Relaxed point defects in Na8Bi7SbO24 (R3)

Each is one defect in a periodic cell, named by the atoms that it adds and removes. Nearby atoms may have rearranged, and its site needn't be the most stable one. Unless it was free, the lattice is the bulk crystal's, which may come from another functional.

Sb in place of one O atom (Bi14Na16O47Sb3, charge +3), loosely relaxed in r2SCAN:
80
Lattice="-5.5534 -9.6187 0 -11.1068 0 0 0 -6.4125 -10.6052" pbc="T T T"
Na -13.957 -14.411 -10.257
Na -5.513 -9.706 -10.253
Na -11.017 -9.633 -10.157
Na -8.161 -14.181 -9.92
O -6.378 -7.559 -9.674
O -9.426 -6.682 -9.319
O -11.848 -14.16 -9.194
O -8.824 -9.588 -9.225
O -3.401 -6.558 -9.248
O -6.159 -14.388 -9.078
O -15.018 -12.66 -9.141
O -12.023 -11.436 -9.072
O -3.465 -9.523 -9.13
O -9.534 -12.659 -9.04
O -6.535 -11.436 -8.989
O -12.118 -8.015 -8.979
Bi -5.261 -6.223 -8.535
Bi -8.029 -7.892 -8.302
Bi -13.891 -11.248 -8.107
Bi -8.369 -11.243 -7.972
Bi -11.071 -6.483 -8.037
Sb -11.143 -12.766 -7.842
Bi -2.761 -8.044 -7.763
Bi -5.545 -12.875 -7.732
O -4.755 -7.65 -7.019
O -5.009 -4.842 -6.916
O -12.799 -12.577 -6.805
O -7.369 -12.639 -6.686
O -10.101 -11.479 -6.742
O -4.377 -11.517 -6.67
O -13.381 -9.729 -6.653
O -1.674 -6.599 -6.706
O -10.349 -4.99 -6.707
O -10.084 -7.875 -6.572
O -7.809 -9.728 -6.455
Na -11.308 -9.764 -5.805
Na -5.464 -9.721 -5.792
Na -2.863 -4.828 -5.772
Na -8.4 -4.469 -5.644
Sb -8.465 -8.099 -5.385
Na -5.446 -6.352 -4.883
Na -8.295 -11.39 -4.777
Na -13.936 -11.175 -4.817
Na -11.267 -6.349 -4.802
O -11.79 -11.136 -3.91
O -15.126 -9.445 -3.866
O -9.273 -9.237 -3.926
O -12.073 -8.297 -3.869
O -3.401 -6.339 -3.93
O -6.747 -4.704 -3.856
O -12.244 -4.549 -3.874
O -3.797 -3.566 -3.948
O -6.272 -11.006 -3.791
O -9.317 -3.434 -3.816
O -6.583 -8.233 -3.666
O -9.03 -6.482 -3.64
Bi -5.552 -3.238 -2.889
Bi -13.939 -8.02 -2.849
Bi -11.135 -3.135 -2.799
Bi -11.162 -9.641 -2.516
Sb -5.543 -9.604 -2.545
Bi -2.775 -4.816 -2.515
Bi -8.356 -4.767 -2.436
Bi -8.256 -8.007 -2.349
O -4.522 -8.235 -1.553
O -4.711 -1.677 -1.644
O -12.962 -9.372 -1.507
O -13.239 -6.521 -1.482
O -4.595 -4.568 -1.502
O -7.17 -3.321 -1.489
O -10.464 -1.557 -1.53
O -10.152 -4.49 -1.423
O -1.667 -3.38 -1.449
O -7.158 -9.443 -1.344
O -10.04 -8.303 -1.308
O -7.66 -6.378 -1.2
Na -8.404 -1.593 -0.722
Na -5.447 -6.436 -0.408
Na -11.166 -6.338 -0.438
Na -2.695 -1.63 -0.408

Sb in place of one O atom (Bi14Na16O47Sb3, charge +5), loosely relaxed in r2SCAN:
80
Lattice="-5.5534 -9.6187 0 -11.1068 0 0 0 -6.4125 -10.6052" pbc="T T T"
Na -4.527 -10.663 -10.298
Na -11.132 -9.624 -10.183
Na -8.337 -14.372 -10.148
Na -13.74 -14.183 -9.969
O -8.675 -9.207 -9.295
O -9.432 -12.555 -9.156
O -6.417 -11.261 -9.187
O -3.732 -6.653 -9.164
O -6.194 -14.184 -9.135
O -14.906 -12.467 -9.11
O -11.975 -11.461 -9.093
O -3.224 -9.492 -9.08
O -12.118 -7.719 -9.09
O -11.657 -14.177 -9.04
O -9.192 -6.422 -8.866
Bi -8.253 -11.099 -8.208
Bi -11.153 -6.221 -8.004
Bi -13.713 -11.167 -7.93
Bi -5.302 -6.12 -7.924
Bi -5.473 -12.667 -7.783
Sb -10.972 -12.639 -7.838
Bi -2.689 -7.967 -7.742
Bi -8.486 -7.916 -7.56
O -9.962 -11.214 -6.918
O -7.092 -6.53 -6.867
O -7.303 -12.38 -6.813
O -7.621 -9.595 -6.764
O -12.611 -12.513 -6.715
O -4.303 -11.352 -6.653
O -4.54 -7.662 -6.723
O -1.705 -6.452 -6.701
O -10.441 -4.747 -6.682
O -4.726 -4.546 -6.739
O -13.155 -9.599 -6.598
O -10.269 -7.702 -6.632
Na -5.524 -9.608 -5.777
Na -8.312 -4.664 -5.774
Na -2.668 -4.622 -5.768
Na -11.101 -9.671 -5.655
Na -8.381 -11.199 -4.955
Na -13.89 -11.229 -4.765
Na -11.211 -6.527 -4.792
Na -5.655 -6.473 -4.796
O -3.5 -6.408 -3.99
O -6.363 -11.134 -3.888
O -9.11 -6.395 -3.852
O -12.234 -4.718 -3.901
O -6.838 -4.705 -3.856
O -3.707 -3.479 -3.885
O -15.198 -9.607 -3.832
O -9.517 -9.53 -3.796
O -6.554 -8.324 -3.819
O -9.358 -3.434 -3.806
O -11.792 -11.221 -3.743
O -12.263 -8.485 -3.64
Bi -5.54 -3.389 -2.955
Bi -14.148 -8.078 -2.904
Bi -8.394 -8.05 -2.795
Bi -11.219 -3.218 -2.846
Sb -5.743 -9.714 -2.629
Bi -2.771 -4.948 -2.595
Bi -8.492 -4.852 -2.499
Bi -11.1 -9.724 -2.411
O -4.694 -4.902 -1.734
O -7.34 -9.371 -1.511
O -4.56 -8.509 -1.491
O -13.333 -6.715 -1.499
O -1.773 -3.525 -1.468
O -10.781 -1.645 -1.517
O -10.052 -8.275 -1.384
O -7.78 -6.497 -1.431
O -10.233 -4.522 -1.425
O -7.167 -3.389 -1.423
O -4.929 -1.946 -1.287
O -12.718 -10.026 -0.967
Na -5.689 -6.736 -0.575
Na -11.131 -6.409 -0.448
Na -2.632 -1.594 -0.413
Na -9.338 -0.736 -0.297
Sb -6.587 -2.085 -0.06

Sb in place of one O atom (Bi14Na16O47Sb3, charge +7), loosely relaxed in r2SCAN:
80
Lattice="-5.5534 -9.6187 0 -11.1068 0 0 0 -6.4125 -10.6052" pbc="T T T"
Na -5.432 -9.917 -10.268
Na -8.123 -14.15 -10.187
Na -11.078 -9.568 -10.159
Na -14.165 -14.471 -10.149
O -11.938 -14.851 -9.323
O -4.274 -6.803 -9.291
O -6.14 -14.339 -9.232
O -15.034 -12.635 -9.213
O -6.539 -11.582 -9.237
O -8.891 -9.519 -9.18
O -12.295 -7.856 -9.174
O -9.593 -12.739 -9.079
O -12.013 -11.49 -9.126
O -3.49 -9.533 -9.105
O -9.263 -6.783 -9.043
Bi -8.272 -11.264 -8.179
Bi -13.89 -11.307 -8.14
Bi -11.191 -6.393 -8.15
Bi -5.541 -12.855 -7.789
Sb -11.05 -12.55 -7.763
Bi -2.719 -8.16 -7.734
Bi -8.599 -8.131 -7.59
Bi -5.529 -6.248 -7.63
O -12.779 -12.712 -6.907
O -1.849 -6.496 -6.89
O -7.358 -12.55 -6.779
O -9.968 -11.277 -6.826
O -7.565 -9.709 -6.788
O -10.483 -4.957 -6.759
O -4.865 -4.558 -6.764
O -4.382 -11.473 -6.742
O -13.215 -9.834 -6.72
O -10.386 -7.802 -6.689
O -7.296 -6.681 -6.713
O -4.525 -7.74 -6.649
Na -11.191 -9.7 -5.886
Na -5.52 -9.715 -5.658
Na -8.408 -4.744 -5.713
Na -2.719 -4.727 -5.668
Na -13.952 -11.255 -4.864
Na -8.235 -11.227 -4.891
Na -11.14 -6.364 -4.853
Na -5.54 -6.492 -4.577
O -11.73 -11.28 -4.003
O -9.342 -9.352 -3.942
O -12.259 -8.285 -3.949
O -6.73 -4.736 -3.907
O -6.23 -11.051 -3.764
O -6.375 -8.338 -3.771
O -9.076 -6.381 -3.765
O -3.464 -6.285 -3.838
O -12.212 -4.611 -3.826
O -9.315 -3.467 -3.846
O -3.687 -3.374 -3.785
O -15.008 -9.578 -3.676
Bi -11.105 -9.645 -2.958
Bi -5.55 -3.379 -2.922
Bi -14.025 -7.985 -2.792
Bi -8.173 -7.974 -2.81
Bi -11.103 -3.157 -2.785
Sb -5.567 -9.659 -2.473
Bi -8.354 -4.784 -2.482
Bi -2.713 -4.819 -2.458
O -7.306 -9.344 -1.477
O -4.555 -4.569 -1.474
O -7.108 -3.308 -1.526
O -4.512 -8.318 -1.431
O -13.231 -6.608 -1.427
O -7.624 -6.459 -1.431
O -10.035 -4.382 -1.354
O -1.578 -3.496 -1.351
O -10.586 -1.582 -1.401
O -12.606 -9.461 -1.294
O -10.156 -8.186 -1.34
O -4.861 -1.286 -1.286
Na -8.534 -1.734 -0.563
Na -5.5 -6.454 -0.485
Na -11.177 -6.09 -0.496
Na -2.554 -1.671 -0.507
Sb -11.002 -9.409 -0.129

Sb in place of one O atom (Bi14Na16O47Sb3, charge +2, atomic moments summing to 0.8 μB), loosely relaxed in r2SCAN:
80
Lattice="-5.5534 -9.6187 0 -11.1068 0 0 0 -6.4125 -10.6052" pbc="T T T"
Na -5.495 -9.736 -10.264
Na -13.937 -14.387 -10.237
Na -11.042 -9.614 -10.15
Na -8.214 -14.257 -9.934
O -6.5 -7.705 -9.804
O -9.448 -6.68 -9.328
O -11.869 -14.077 -9.211
O -8.886 -9.639 -9.241
O -3.474 -6.592 -9.213
O -6.184 -14.38 -9.072
O -15.021 -12.644 -9.142
O -3.47 -9.525 -9.122
O -9.529 -12.674 -9.041
O -12.002 -11.385 -9.033
O -6.538 -11.427 -8.982
O -12.145 -8.003 -8.966
Bi -5.386 -6.277 -8.485
Bi -8.03 -7.937 -8.384
Bi -13.883 -11.229 -8.102
Bi -8.383 -11.267 -7.978
Bi -11.086 -6.482 -8.031
Sb -11.154 -12.785 -7.835
Bi -5.542 -12.869 -7.734
Bi -2.8 -8.021 -7.735
O -4.717 -7.708 -6.896
O -5.031 -4.797 -6.863
O -12.814 -12.549 -6.789
O -7.362 -12.645 -6.68
O -10.098 -11.49 -6.738
O -4.386 -11.508 -6.668
O -1.674 -6.565 -6.704
O -10.325 -4.987 -6.72
O -13.383 -9.717 -6.644
O -10.178 -7.891 -6.513
O -7.821 -9.765 -6.449
Na -11.325 -9.794 -5.817
Na -5.459 -9.705 -5.774
Na -2.912 -4.819 -5.807
Na -8.374 -4.479 -5.649
Sb -8.504 -8.118 -5.468
Na -5.426 -6.367 -4.912
Na -8.27 -11.391 -4.784
Na -13.931 -11.175 -4.841
Na -11.269 -6.345 -4.819
O -11.793 -11.131 -3.903
O -9.262 -9.237 -3.944
O -12.056 -8.291 -3.875
O -3.388 -6.332 -3.92
O -6.736 -4.704 -3.863
O -12.224 -4.539 -3.867
O -3.776 -3.557 -3.946
O -6.255 -10.997 -3.776
O -15.092 -9.46 -3.836
O -9.304 -3.418 -3.813
O -6.525 -8.224 -3.662
O -9.026 -6.451 -3.651
Bi -5.543 -3.238 -2.9
Bi -13.912 -8.014 -2.844
Bi -11.122 -3.125 -2.788
Bi -11.13 -9.629 -2.524
Sb -5.518 -9.597 -2.528
Bi -2.757 -4.804 -2.513
Bi -8.23 -7.995 -2.403
Bi -8.348 -4.765 -2.439
O -4.682 -1.678 -1.668
O -12.922 -9.344 -1.501
O -4.493 -8.228 -1.536
O -13.212 -6.505 -1.483
O -4.587 -4.576 -1.515
O -7.152 -3.333 -1.496
O -10.445 -1.553 -1.513
O -7.147 -9.424 -1.351
O -10.145 -4.485 -1.421
O -1.664 -3.354 -1.445
O -9.998 -8.291 -1.333
O -7.648 -6.383 -1.217
Na -8.351 -1.584 -0.771
Na -5.457 -6.442 -0.394
Na -11.137 -6.342 -0.41
Na -2.702 -1.602 -0.369

Sb in place of one O atom (Bi14Na16O47Sb3, charge +4, atomic moments summing to 0.8 μB), loosely relaxed in r2SCAN:
80
Lattice="-5.5534 -9.6187 0 -11.1068 0 0 0 -6.4125 -10.6052" pbc="T T T"
Na -4.518 -10.654 -10.285
Na -11.115 -9.598 -10.171
Na -8.335 -14.355 -10.114
Na -13.768 -14.177 -9.973
O -8.628 -9.164 -9.27
O -9.42 -12.504 -9.196
O -6.413 -11.262 -9.184
O -3.629 -6.638 -9.167
O -6.176 -14.191 -9.132
O -11.686 -14.067 -9.14
O -14.898 -12.452 -9.109
O -11.944 -11.388 -9.066
O -3.22 -9.485 -9.073
O -12.094 -7.74 -9.06
O -9.185 -6.411 -8.838
Bi -8.253 -11.092 -8.194
Bi -5.433 -6.209 -8.093
Bi -11.148 -6.234 -7.988
Sb -10.972 -12.676 -7.875
Bi -13.696 -11.14 -7.928
Bi -5.462 -12.67 -7.783
Bi -2.721 -7.931 -7.723
Bi -8.463 -7.883 -7.491
O -9.955 -11.271 -6.901
O -4.762 -4.635 -6.866
O -7.298 -12.401 -6.82
O -12.609 -12.508 -6.728
O -4.3 -11.348 -6.654
O -7.633 -9.619 -6.736
O -4.543 -7.667 -6.726
O -7.167 -6.513 -6.697
O -1.674 -6.451 -6.67
O -10.431 -4.744 -6.677
O -13.161 -9.58 -6.585
O -10.275 -7.724 -6.612
Na -5.505 -9.585 -5.792
Na -8.306 -4.649 -5.782
Na -2.733 -4.644 -5.831
Na -11.099 -9.699 -5.675
Na -8.376 -11.216 -4.967
Na -5.638 -6.47 -4.881
Na -13.886 -11.225 -4.789
Na -11.225 -6.538 -4.795
O -3.51 -6.417 -3.987
O -6.366 -11.13 -3.879
O -12.244 -4.711 -3.917
O -6.836 -4.718 -3.862
O -3.727 -3.5 -3.915
O -11.796 -11.219 -3.751
O -15.19 -9.62 -3.815
O -9.51 -9.544 -3.784
O -6.537 -8.314 -3.803
O -9.13 -6.404 -3.836
O -9.359 -3.435 -3.81
O -12.259 -8.488 -3.622
Bi -5.55 -3.389 -2.962
Bi -14.147 -8.08 -2.897
Bi -11.221 -3.22 -2.851
Bi -8.389 -8.056 -2.79
Sb -5.736 -9.714 -2.619
Bi -2.779 -4.944 -2.61
Bi -8.49 -4.859 -2.503
Bi -11.098 -9.737 -2.397
O -4.692 -4.887 -1.728
O -7.333 -9.377 -1.504
O -4.553 -8.511 -1.475
O -13.338 -6.703 -1.504
O -1.781 -3.516 -1.484
O -10.767 -1.65 -1.515
O -10.049 -8.274 -1.384
O -7.768 -6.501 -1.434
O -10.235 -4.519 -1.433
O -7.183 -3.397 -1.437
O -4.926 -1.955 -1.307
O -12.718 -10.055 -0.953
Na -5.688 -6.724 -0.552
Na -11.141 -6.39 -0.445
Na -2.626 -1.576 -0.359
Na -9.335 -0.752 -0.26
Sb -6.59 -2.121 -0.035

Sb in place of one O atom (Bi14Na16O47Sb3, charge +6, atomic moments summing to 0.8 μB), loosely relaxed in r2SCAN:
80
Lattice="-5.5534 -9.6187 0 -11.1068 0 0 0 -6.4125 -10.6052" pbc="T T T"
Na -5.438 -9.928 -10.238
Na -14.135 -14.45 -10.125
Na -8.134 -14.237 -10.119
Na -11.077 -9.581 -10.134
O -11.879 -14.681 -9.495
O -4.162 -6.695 -9.395
O -6.107 -14.341 -9.236
O -15.032 -12.613 -9.211
O -6.549 -11.573 -9.211
O -3.479 -9.521 -9.15
O -12.287 -7.843 -9.19
O -9.577 -12.734 -9.097
O -12 -11.504 -9.117
O -8.9 -9.499 -9.112
O -9.214 -6.771 -8.968
Bi -8.292 -11.276 -8.151
Bi -13.881 -11.278 -8.144
Bi -11.172 -6.399 -8.144
Bi -5.537 -12.854 -7.783
Sb -11.059 -12.641 -7.784
Bi -2.759 -8.104 -7.776
Bi -5.713 -6.361 -7.713
Bi -8.61 -8.139 -7.478
O -12.799 -12.697 -6.909
O -1.832 -6.468 -6.913
O -7.366 -12.594 -6.779
O -9.991 -11.363 -6.814
O -13.251 -9.787 -6.75
O -10.46 -4.953 -6.755
O -4.954 -4.668 -6.833
O -4.387 -11.459 -6.743
O -7.583 -9.761 -6.732
O -10.442 -7.835 -6.67
O -4.503 -7.744 -6.67
O -7.422 -6.724 -6.463
Na -11.236 -9.763 -5.951
Na -5.489 -9.678 -5.665
Na -2.813 -4.761 -5.713
Na -8.406 -4.713 -5.682
Na -13.956 -11.251 -4.88
Na -8.215 -11.253 -4.891
Na -11.147 -6.35 -4.867
Na -5.53 -6.463 -4.644
O -11.734 -11.289 -4.018
O -9.302 -9.348 -3.988
O -12.26 -8.282 -3.999
O -6.719 -4.732 -3.853
O -6.214 -11.043 -3.756
O -3.466 -6.294 -3.823
O -12.214 -4.594 -3.83
O -9.301 -3.458 -3.814
O -3.703 -3.378 -3.777
O -14.993 -9.583 -3.666
O -6.337 -8.309 -3.75
O -9.077 -6.369 -3.744
Bi -11.081 -9.632 -3.02
Bi -5.553 -3.352 -2.879
Bi -13.995 -7.994 -2.785
Bi -8.159 -7.97 -2.813
Bi -11.099 -3.154 -2.771
Sb -5.547 -9.653 -2.464
Bi -2.715 -4.816 -2.463
Bi -8.35 -4.788 -2.447
O -7.293 -9.351 -1.485
O -10.134 -8.185 -1.46
O -4.55 -4.563 -1.454
O -7.116 -3.302 -1.482
O -12.574 -9.453 -1.368
O -4.481 -8.325 -1.416
O -13.21 -6.595 -1.436
O -7.637 -6.474 -1.399
O -1.588 -3.479 -1.355
O -10.564 -1.58 -1.393
O -4.851 -1.281 -1.353
O -10.049 -4.395 -1.34
Na -5.508 -6.469 -0.469
Na -11.17 -6.119 -0.462
Na -8.523 -1.704 -0.496
Na -2.577 -1.66 -0.497
Sb -10.952 -9.371 -0.179

Sb in place of one Na atom (Bi14Na15O48Sb3, charge +4), loosely relaxed in r2SCAN:
80
Lattice="-5.5534 -9.6187 0 -11.1068 0 0 0 -6.4125 -10.6052" pbc="T T T"
Na -5.556 -9.619 -10.162
Na -14.007 -14.519 -10.138
Na -8.193 -14.489 -10.129
Na -11.12 -9.473 -10.135
O -11.735 -14.167 -9.42
O -9.63 -12.703 -9.422
O -11.956 -11.607 -9.418
O -15.005 -12.674 -9.207
O -6.531 -11.504 -9.208
O -9.022 -9.528 -9.203
O -3.437 -9.521 -9.209
O -6.697 -7.838 -9.206
O -3.737 -6.662 -9.203
O -6.18 -14.357 -9.137
O -12.245 -7.802 -9.135
O -9.337 -6.709 -9.136
Bi -13.919 -11.229 -8.203
Bi -8.323 -11.195 -8.199
Bi -5.531 -6.447 -8.197
Bi -11.106 -6.418 -8.041
Sb -11.105 -12.824 -7.941
Bi -5.562 -12.836 -7.794
Bi -8.333 -8.003 -7.79
Bi -2.763 -8.025 -7.791
O -12.798 -12.613 -7.015
O -10.076 -11.47 -7.008
O -4.896 -4.781 -7.014
O -7.449 -12.592 -6.85
O -4.404 -11.413 -6.783
O -13.143 -9.781 -6.846
O -7.681 -9.724 -6.78
O -4.575 -7.731 -6.777
O -7.175 -6.497 -6.844
O -10.11 -7.773 -6.698
O -1.673 -6.601 -6.701
O -10.431 -4.875 -6.702
Na -11.095 -9.674 -5.762
Na -5.553 -9.624 -5.753
Na -8.293 -4.773 -5.768
Na -2.83 -4.801 -5.768
Na -13.886 -11.238 -4.886
Na -8.338 -11.216 -4.885
Na -5.538 -6.411 -4.883
Na -11.11 -6.413 -4.83
O -11.781 -11.122 -3.814
O -6.289 -11.028 -3.779
O -15.069 -9.558 -3.781
O -12.1 -8.294 -3.793
O -6.401 -8.277 -3.779
O -8.986 -6.334 -3.795
O -12.237 -4.617 -3.794
O -6.693 -4.646 -3.816
O -3.74 -3.478 -3.816
O -9.438 -9.413 -3.653
O -3.43 -6.358 -3.653
O -9.344 -3.469 -3.652
Bi -13.923 -8.134 -2.789
Bi -8.21 -7.989 -2.793
Bi -5.554 -3.211 -2.791
Bi -11.189 -3.12 -2.786
Sb -5.549 -9.62 -2.523
Bi -11.14 -9.625 -2.423
Bi -8.309 -4.84 -2.424
Bi -2.761 -4.779 -2.422
O -7.245 -9.358 -1.479
O -4.481 -8.284 -1.475
O -10.486 -1.599 -1.476
O -12.933 -9.361 -1.368
O -7.644 -6.524 -1.366
O -4.56 -4.565 -1.4
O -7.224 -3.392 -1.399
O -1.64 -3.358 -1.367
O -4.873 -1.67 -1.401
O -10.189 -7.897 -1.313
O -12.856 -6.471 -1.317
O -10.28 -4.871 -1.315
Na -5.529 -6.459 -0.422
Na -8.381 -1.607 -0.422
Na -2.747 -1.557 -0.421
Sb -11.11 -6.41 -0.327

Sb in place of one Na atom (Bi14Na15O48Sb3, charge +2), loosely relaxed in r2SCAN:
80
Lattice="-5.5534 -9.6187 0 -11.1068 0 0 0 -6.4125 -10.6052" pbc="T T T"
Na -13.856 -14.423 -10.182
Na -8.345 -14.411 -10.182
Na -11.109 -9.643 -10.179
Na -5.553 -9.617 -10.173
O -11.786 -14.271 -9.14
O -15.008 -12.743 -9.055
O -9.511 -12.697 -9.144
O -12.015 -11.512 -9.142
O -6.547 -11.473 -9.102
O -3.448 -9.556 -9.1
O -9.073 -9.491 -9.06
O -6.656 -7.831 -9.101
O -3.677 -6.63 -9.058
O -6.273 -14.313 -9.04
O -12.234 -7.901 -9.042
O -9.254 -6.649 -9.046
Bi -11.103 -6.416 -8.157
Bi -13.837 -11.265 -8.103
Bi -8.385 -11.247 -8.105
Bi -5.54 -6.355 -8.1
Sb -11.102 -12.824 -7.893
Bi -5.569 -12.775 -7.703
Bi -2.813 -8.055 -7.7
Bi -8.272 -8.026 -7.703
O -12.762 -12.588 -6.827
O -10.068 -11.506 -6.829
O -4.93 -4.762 -6.825
O -7.389 -12.579 -6.7
O -4.374 -11.405 -6.687
O -7.684 -9.755 -6.691
O -13.188 -9.736 -6.697
O -4.597 -7.703 -6.682
O -7.188 -6.553 -6.697
O -10.173 -7.634 -6.525
O -12.625 -6.608 -6.526
O -10.509 -4.999 -6.532
Na -11.071 -9.775 -5.797
Na -2.929 -4.769 -5.788
Na -8.214 -4.701 -5.793
Na -5.551 -9.621 -5.734
Sb -11.103 -6.414 -4.981
Na -13.872 -11.209 -4.876
Na -8.325 -11.236 -4.88
Na -5.565 -6.403 -4.876
O -11.765 -11.093 -3.893
O -9.438 -9.442 -3.921
O -11.96 -7.992 -3.934
O -9.307 -6.354 -3.938
O -3.459 -6.337 -3.913
O -12.042 -4.891 -3.932
O -6.719 -4.641 -3.89
O -3.718 -3.495 -3.886
O -9.312 -3.448 -3.917
O -6.252 -11.045 -3.841
O -15.078 -9.509 -3.846
O -6.44 -8.293 -3.843
Bi -8.279 -8.062 -2.855
Bi -13.951 -8.04 -2.853
Bi -5.55 -3.203 -2.844
Bi -11.089 -3.139 -2.848
Sb -5.553 -9.616 -2.558
Bi -11.039 -9.632 -2.515
Bi -2.819 -4.858 -2.505
Bi -8.35 -4.741 -2.512
O -12.886 -9.364 -1.577
O -7.664 -6.484 -1.579
O -1.655 -3.4 -1.564
O -7.241 -9.398 -1.539
O -4.521 -8.267 -1.537
O -9.927 -8.193 -1.482
O -13.247 -6.548 -1.474
O -4.623 -4.593 -1.489
O -10.142 -4.489 -1.467
O -7.217 -3.316 -1.491
O -4.812 -1.704 -1.492
O -10.458 -1.567 -1.534
Na -11.104 -6.41 -0.468
Na -5.562 -6.46 -0.425
Na -8.367 -1.573 -0.427
Na -2.728 -1.588 -0.423

Sb in place of one Na atom (Bi14Na15O48Sb3, charge +3, atomic moments summing to 0.8 μB), loosely relaxed in r2SCAN:
80
Lattice="-5.5534 -9.6187 0 -11.1068 0 0 0 -6.4125 -10.6052" pbc="T T T"
Na -13.858 -14.419 -10.178
Na -8.344 -14.414 -10.175
Na -11.109 -9.642 -10.176
Na -5.553 -9.616 -10.165
O -11.78 -14.275 -9.147
O -9.51 -12.689 -9.149
O -12.022 -11.515 -9.149
O -6.552 -11.475 -9.099
O -3.444 -9.559 -9.097
O -6.656 -7.824 -9.098
O -6.269 -14.317 -9.01
O -15.019 -12.752 -9.042
O -9.078 -9.475 -9.047
O -12.229 -7.894 -9.011
O -9.259 -6.647 -9.014
O -3.661 -6.633 -9.042
Bi -13.837 -11.269 -8.102
Bi -8.39 -11.241 -8.104
Bi -11.102 -6.415 -8.124
Bi -5.535 -6.352 -8.1
Sb -11.103 -12.825 -7.899
Bi -5.573 -12.764 -7.693
Bi -2.817 -8.065 -7.692
Bi -8.262 -8.028 -7.695
O -12.76 -12.583 -6.828
O -10.066 -11.511 -6.83
O -4.936 -4.762 -6.827
O -7.386 -12.573 -6.694
O -4.372 -11.407 -6.679
O -7.688 -9.752 -6.682
O -13.188 -9.734 -6.692
O -4.593 -7.702 -6.677
O -7.189 -6.557 -6.692
O -10.188 -7.634 -6.487
O -12.617 -6.594 -6.487
O -10.504 -5.012 -6.49
Na -11.068 -9.78 -5.802
Na -2.934 -4.765 -5.797
Na -8.209 -4.699 -5.799
Na -5.551 -9.621 -5.734
Sb -11.103 -6.415 -4.984
Na -13.865 -11.204 -4.876
Na -8.324 -11.244 -4.879
Na -5.573 -6.403 -4.877
O -11.944 -7.966 -3.957
O -9.34 -6.36 -3.958
O -12.027 -4.915 -3.957
O -11.757 -11.092 -3.891
O -9.436 -9.451 -3.931
O -3.465 -6.337 -3.927
O -6.724 -4.638 -3.889
O -3.722 -3.504 -3.887
O -9.308 -3.444 -3.928
O -6.247 -11.051 -3.846
O -15.073 -9.503 -3.85
O -6.447 -8.298 -3.848
Bi -8.286 -8.07 -2.866
Bi -13.952 -8.029 -2.866
Bi -11.081 -3.142 -2.862
Bi -5.55 -3.205 -2.838
Sb -5.552 -9.617 -2.557
Bi -11.026 -9.633 -2.521
Bi -2.828 -4.868 -2.515
Bi -8.354 -4.732 -2.52
O -12.879 -9.355 -1.611
O -7.673 -6.482 -1.612
O -1.655 -3.408 -1.603
O -7.241 -9.39 -1.543
O -4.512 -8.268 -1.542
O -9.926 -8.195 -1.487
O -13.244 -6.546 -1.484
O -4.622 -4.596 -1.488
O -10.145 -4.492 -1.48
O -7.219 -3.318 -1.49
O -4.813 -1.704 -1.49
O -10.462 -1.574 -1.54
Na -11.103 -6.41 -0.474
Na -5.566 -6.462 -0.427
Na -8.367 -1.569 -0.43
Na -2.724 -1.589 -0.425
